Relaxed structures: Fm-3m SrS(100) on P-3m1 CaMg2Sb2(10-11)

9 cells of SrS(100) on 4 of CaMg2Sb2(10-11), with [01-3] along [1-210]; the film is strained by +1.6% and −4.2% in the plane and +0.6% along its normal. The learned potential PET-MAD placed the film on the substrate, for up to three pairs of terminations. DFT then relaxed up to 6 Å on each side of the interface, with the rest of the substrate held and the rest of the film rigid, and the same atoms of each slab alone.

The interface (28 Ca, 56 Mg, 54 S, 56 Sb and 54 Sr atoms), relaxed in r2SCAN+rVV10:
248
Lattice="9.3036 0 0 -4.6518 17.0939 0 0 0 53.76" pbc="T T F"
Mg -0.001 2.035 6.56
Mg 4.651 2.035 6.56
Mg -2.327 10.582 6.56
Mg 2.325 10.582 6.56
Sb 2.325 3.494 6.925
Sb 6.976 3.494 6.925
Sb -0.001 12.041 6.925
Sb 4.65 12.041 6.925
Ca -0.001 5.756 7.401
Ca 4.65 5.756 7.401
Ca -2.327 14.303 7.401
Ca 2.325 14.303 7.401
Sb 2.325 7.971 7.495
Sb 6.976 7.971 7.495
Sb -0.001 16.518 7.495
Sb 4.65 16.518 7.495
Mg 2.325 0.816 8.367
Mg 6.977 0.816 8.367
Mg -0.001 9.363 8.367
Mg 4.651 9.363 8.367
Mg 2.328 3.855 9.764
Mg 6.98 3.855 9.764
Mg 0.002 12.402 9.764
Mg 4.654 12.402 9.764
Sb 0 5.334 10.539
Sb 4.651 5.334 10.539
Sb -2.326 13.881 10.539
Sb 2.325 13.881 10.539
Ca 2.326 7.624 10.803
Ca 6.978 7.624 10.803
Ca 0 16.171 10.803
Ca 4.652 16.171 10.803
Sb 2.326 1.319 11.152
Sb 6.978 1.319 11.152
Sb 0 9.866 11.152
Sb 4.652 9.866 11.152
Mg 0 2.77 11.899
Mg 4.652 2.77 11.899
Mg -2.326 11.317 11.899
Mg 2.326 11.317 11.899
Mg 0 5.781 13.335
Mg 4.652 5.781 13.335
Mg -2.326 14.328 13.335
Mg 2.326 14.328 13.335
Sb 2.326 7.232 14.082
Sb 6.978 7.232 14.082
Sb 0 15.779 14.082
Sb 4.652 15.779 14.082
Ca 2.326 0.952 14.393
Ca 6.978 0.952 14.393
Ca 0 9.498 14.393
Ca 4.652 9.498 14.393
Sb 0 3.218 14.705
Sb 4.652 3.218 14.705
Sb -2.326 11.765 14.705
Sb 2.326 11.765 14.705
Mg 2.326 4.669 15.452
Mg 6.978 4.669 15.452
Mg 0 13.216 15.452
Mg 4.652 13.216 15.452
Mg 2.326 7.68 16.888
Mg 6.978 7.68 16.888
Mg 0 16.227 16.888
Mg 4.652 16.227 16.888
Sb 2.326 0.584 17.635
Sb 6.978 0.584 17.635
Sb 0 9.131 17.635
Sb 4.652 9.131 17.635
Ca 0 2.85 17.946
Ca 4.652 2.85 17.946
Ca -2.326 11.397 17.946
Ca 2.326 11.397 17.946
Sb 2.326 5.117 18.258
Sb 6.978 5.117 18.258
Sb 0 13.664 18.258
Sb 4.652 13.664 18.258
Mg 0 6.568 19.005
Mg 4.652 6.568 19.005
Mg -2.326 15.115 19.005
Mg 2.326 15.115 19.005
Mg 2.326 1.032 20.441
Mg 6.978 1.032 20.441
Mg 0 9.579 20.441
Mg 4.652 9.579 20.441
Sb 0 2.482 21.188
Sb 4.652 2.482 21.188
Sb -2.326 11.029 21.188
Sb 2.326 11.029 21.188
Ca 2.326 4.749 21.499
Ca 6.978 4.749 21.499
Ca 0 13.296 21.499
Ca 4.652 13.296 21.499
Sb 0 7.016 21.811
Sb 4.652 7.016 21.811
Sb -2.326 15.563 21.811
Sb 2.326 15.563 21.811
Mg 2.326 8.467 22.558
Mg 6.978 8.467 22.558
Mg 0 17.014 22.558
Mg 4.652 17.014 22.558
Mg 0 2.93 23.994
Mg 4.652 2.93 23.994
Mg -2.326 11.477 23.994
Mg 2.326 11.477 23.994
Sb 2.34 4.39 24.712
Sb -0.016 12.942 24.734
Sb 4.632 12.921 24.714
Sb 6.995 4.39 24.756
Ca 2.307 15.196 25.026
Ca 0.031 6.631 25.077
Ca 4.685 6.606 25.115
Ca -2.377 15.153 25.085
Sb 0.001 0.336 25.345
Sb 4.681 0.372 25.312
Sb -2.322 8.929 25.347
Sb 2.305 8.892 25.354
Mg 2.32 1.794 25.979
Mg 7.037 1.839 26.142
Mg 4.6 10.37 26.083
Mg 0.019 10.426 26.174
Mg 2.507 4.838 27.499
Mg 4.5 13.406 27.499
Mg 7.146 4.832 27.614
Mg -0.139 13.376 27.563
Ca -2.283 8.432 28.349
Sb 2.217 15.007 28.272
Ca -0.221 16.887 28.31
Sb 0.161 6.334 28.407
Ca 2.457 8.404 28.531
Sb -2.511 14.682 28.516
Sb 4.783 6.083 28.597
Ca -4.627 17.066 28.641
Sb 2.462 2.121 28.749
Sb 7.388 2.307 28.903
Sb 4.363 10.764 28.874
Sb -0.056 10.855 29.014
Mg 4.905 3.211 29.55
Mg -2.633 12.013 29.615
Mg 2.192 12.62 29.615
Mg 0.51 3.864 29.661
S 8.901 0.28 32.002
S 1.38 4.111 32.043
S 2.29 13.505 32.02
Sr 5.185 14.61 31.981
Sr 1.468 16.443 31.961
Sr 2.358 1.269 32.076
S 5.067 2.361 32.06
Sr 4.361 5.26 32.146
Sr 0.677 6.984 32.081
S 5.967 11.808 32.124
Sr 7.864 3.148 32.234
S 7.189 6.048 32.232
S 3.559 7.953 32.17
Sr 6.497 8.893 32.247
Sr 2.916 10.665 32.223
Sr -0.541 12.665 32.225
S -1.3 15.577 32.188
S 0.044 9.775 32.401
S 1.404 16.494 35.049
Sr 8.868 0.314 35.097
S 2.371 1.298 35.123
Sr 5.181 2.233 35.131
Sr 1.557 4.128 35.125
S 4.396 5.075 35.14
Sr 5.805 11.763 35.147
Sr 2.192 13.642 35.128
S 5.016 14.585 35.077
Sr -1.44 15.551 35.124
S 8.023 3.15 35.164
Sr 7.261 6.034 35.164
S 0.803 6.947 35.162
Sr 3.628 7.924 35.161
S 6.478 8.893 35.177
Sr 0.069 9.813 35.224
S 2.956 10.804 35.169
S -0.645 12.704 35.183
S 8.849 0.337 38.163
Sr 2.388 1.286 38.163
S 5.231 2.236 38.163
Sr 8.074 3.186 38.163
S 1.613 4.135 38.163
Sr 4.456 5.085 38.163
S 7.299 6.035 38.163
Sr 0.838 6.984 38.163
S 3.681 7.934 38.163
Sr 6.523 8.884 38.163
S 0.062 9.833 38.163
Sr 2.905 10.783 38.163
S 5.748 11.733 38.163
Sr -0.713 12.682 38.163
S 2.13 13.632 38.163
Sr 4.973 14.582 38.163
S -1.488 15.531 38.163
Sr 1.355 16.481 38.163
Sr 8.849 0.337 41.193
S 2.388 1.286 41.193
Sr 5.231 2.236 41.193
S 8.074 3.186 41.193
Sr 1.613 4.135 41.193
S 4.456 5.085 41.193
Sr 7.299 6.035 41.193
S 0.838 6.984 41.193
Sr 3.681 7.934 41.193
S 6.523 8.884 41.193
Sr 0.062 9.833 41.193
S 2.905 10.783 41.193
Sr 5.748 11.733 41.193
S -0.713 12.682 41.193
Sr 2.13 13.632 41.193
S 4.973 14.582 41.193
Sr -1.488 15.531 41.193
S 1.355 16.481 41.193
S 8.851 0.341 44.206
Sr 2.392 1.289 44.223
S 5.233 2.24 44.206
Sr 8.077 3.189 44.223
S 1.615 4.139 44.206
Sr 4.459 5.088 44.223
S 7.301 6.038 44.206
Sr 0.841 6.987 44.223
S 3.682 7.938 44.206
Sr 6.527 8.887 44.223
S 0.064 9.837 44.206
Sr 2.909 10.786 44.223
S 5.75 11.736 44.206
Sr -0.709 12.685 44.223
S 2.132 13.636 44.206
Sr 4.976 14.585 44.223
S -1.486 15.535 44.206
Sr 1.358 16.484 44.223
Sr 8.851 0.337 47.176
S 2.39 1.287 47.222
Sr 5.232 2.237 47.176
S 8.075 3.187 47.222
Sr 1.614 4.136 47.176
S 4.457 5.086 47.222
Sr 7.3 6.035 47.176
S 0.839 6.985 47.222
Sr 3.682 7.935 47.176
S 6.525 8.885 47.222
Sr 0.064 9.834 47.176
S 2.907 10.784 47.222
Sr 5.749 11.733 47.176
S -0.711 12.683 47.222
Sr 2.131 13.633 47.176
S 4.974 14.583 47.222
Sr -1.487 15.532 47.176
S 1.356 16.482 47.222

The strained slab of Fm-3m SrS(100) alone (54 S and 54 Sr atoms), relaxed in r2SCAN+rVV10:
108
Lattice="9.3036 0 0 -4.6518 17.0939 0 0 0 28.8" pbc="T T F"
S 8.854 0.334 6.854
Sr 2.393 1.285 6.901
S 5.235 2.234 6.853
Sr 8.077 3.183 6.901
S 1.617 4.133 6.853
Sr 4.46 5.085 6.902
S 7.303 6.032 6.853
Sr 0.842 6.981 6.901
S 3.684 7.93 6.855
Sr 6.528 8.881 6.901
S 0.067 9.831 6.854
Sr 2.91 10.78 6.901
S 5.753 11.729 6.853
Sr -0.708 12.681 6.9
S 2.134 13.63 6.853
Sr 4.977 14.579 6.901
S -1.483 15.529 6.853
Sr 1.359 16.479 6.901
Sr 8.852 0.335 9.854
S 2.39 1.285 9.873
Sr 5.234 2.235 9.854
S 8.076 3.184 9.873
Sr 1.616 4.134 9.854
S 4.458 5.085 9.874
Sr 7.302 6.033 9.854
S 0.84 6.984 9.873
Sr 3.684 7.933 9.855
S 6.526 8.884 9.872
Sr 0.065 9.832 9.854
S 2.908 10.782 9.873
Sr 5.751 11.732 9.854
S -0.711 12.682 9.873
Sr 2.133 13.631 9.855
S 4.974 14.58 9.872
Sr -1.485 15.53 9.854
S 1.357 16.48 9.873
S 8.853 0.335 12.887
Sr 2.392 1.284 12.887
S 5.234 2.234 12.887
Sr 8.077 3.184 12.887
S 1.617 4.133 12.887
Sr 4.459 5.083 12.887
S 7.302 6.033 12.887
Sr 0.841 6.982 12.887
S 3.684 7.932 12.887
Sr 6.527 8.881 12.887
S 0.066 9.831 12.887
Sr 2.909 10.781 12.887
S 5.751 11.73 12.887
Sr -0.709 12.68 12.887
S 2.133 13.63 12.887
Sr 4.976 14.579 12.887
S -1.485 15.529 12.887
Sr 1.358 16.479 12.887
Sr 8.853 0.335 15.917
S 2.392 1.284 15.917
Sr 5.234 2.234 15.917
S 8.077 3.184 15.917
Sr 1.617 4.133 15.917
S 4.459 5.083 15.917
Sr 7.302 6.033 15.917
S 0.841 6.982 15.917
Sr 3.684 7.932 15.917
S 6.527 8.881 15.917
Sr 0.066 9.831 15.917
S 2.909 10.781 15.917
Sr 5.751 11.73 15.917
S -0.709 12.68 15.917
Sr 2.133 13.63 15.917
S 4.976 14.579 15.917
Sr -1.485 15.529 15.917
S 1.358 16.479 15.917
S 8.854 0.338 18.931
Sr 2.395 1.287 18.948
S 5.236 2.238 18.931
Sr 8.081 3.187 18.948
S 1.618 4.137 18.931
Sr 4.463 5.086 18.948
S 7.304 6.036 18.931
Sr 0.845 6.985 18.948
S 3.686 7.936 18.931
Sr 6.53 8.884 18.948
S 0.068 9.835 18.931
Sr 2.912 10.784 18.948
S 5.753 11.734 18.931
Sr -0.706 12.683 18.948
S 2.135 13.634 18.931
Sr 4.98 14.582 18.948
S -1.483 15.533 18.931
Sr 1.361 16.482 18.948
Sr 8.854 0.335 21.901
S 2.393 1.285 21.947
Sr 5.236 2.234 21.901
S 8.079 3.184 21.947
Sr 1.618 4.134 21.901
S 4.461 5.084 21.947
Sr 7.303 6.033 21.901
S 0.843 6.983 21.947
Sr 3.685 7.932 21.901
S 6.528 8.882 21.947
Sr 0.067 9.832 21.901
S 2.91 10.782 21.947
Sr 5.753 11.731 21.901
S -0.708 12.681 21.947
Sr 2.135 13.63 21.901
S 4.978 14.58 21.947
Sr -1.483 15.53 21.901
S 1.359 16.48 21.947
